Monoclinic Ba3Sr2CaSi2Cl4 from first principles

Ba3Sr2CaSi2Cl4 was modelled from Sr3SiCl2 (Immm; itself a constructed crystal) by replacing 66.7% of the Sr by Pb in an ordered pattern, then replacing Pb by Ba, then replacing 25% of the Ba by Ca in an ordered pattern.

We optimised the atoms and lattice with plane-wave r2SCAN in our DFT code, keeping the symmetry. For comparison we relaxed it with the hybrid HSE06 (VASP) and PBEsol (our DFT code).

Computing times, on virtual CPUs of a shared AMD EPYC server
Method | k-points | One run
r2SCAN (our DFT code) | 5×5×4 | 2.6 min on 1 CPU
PBEsol (our DFT code) | 5×5×4 | 1.8 min on 1 CPU
HSE06 (VASP) | 2×2×2 | not given
One run is the wall time to compute the 12-atom cell from scratch, at fixed geometry with those k-points, plus any analysis of its bands, orbitals and charges, which differs between methods. Semilocal runs correct the energies, forces and stresses of HSE06 (VASP) for a coarse k-mesh, and a single run's time leaves them out.

The HSE06 k-mesh is coarse, which can put its gap about 0.05 eV off.

The crystal is monoclinic, C2 (No. 5), with a = 7.826 Å, b = 13.605 Å, c = 7.808 Å, β = 106.1°. Its sites are Si 4c (0.256, 0.4939, 0.246); Cl 4c (0.294, 0.1776, 0.294), 4c (0.257, 0.3369, 0.735); Sr 2a (0, 0.9812, 0), 2b (0, 0.5015, 1/2); Ca 2b (0, 0.8589, 1/2); Ba 2a (0, 0.3332, 0), 2a (0, 0.6529, 0), 2b (0, 0.1558, 1/2).

Band gap (eV): r2SCAN gives 0.28, HSE06 gives 0.66, PBEsol gives 0.00
Formation energy (eV/atom): r2SCAN gives −1.647, HSE06 gives −1.507, PBEsol gives −1.459
Volume per atom (Å³): r2SCAN gives 33.28, HSE06 gives 33.71, PBEsol gives 31.46
Bulk modulus (GPa): PBEsol gives 24
Harmonic-mean hole mass (m_e): HSE06 gives 0.42
Shear modulus (GPa): PBEsol gives 12

r2SCAN+SOC in our DFT code has no result, as its electronic state failed the program's own checks.

At 0 K, r2SCAN finds no imaginary vibration at the zone centre. Its r2SCAN energy of mixing from Ba2SrSiCl2 and SrCa2SiCl2 in the Immm structure is +5 meV/atom.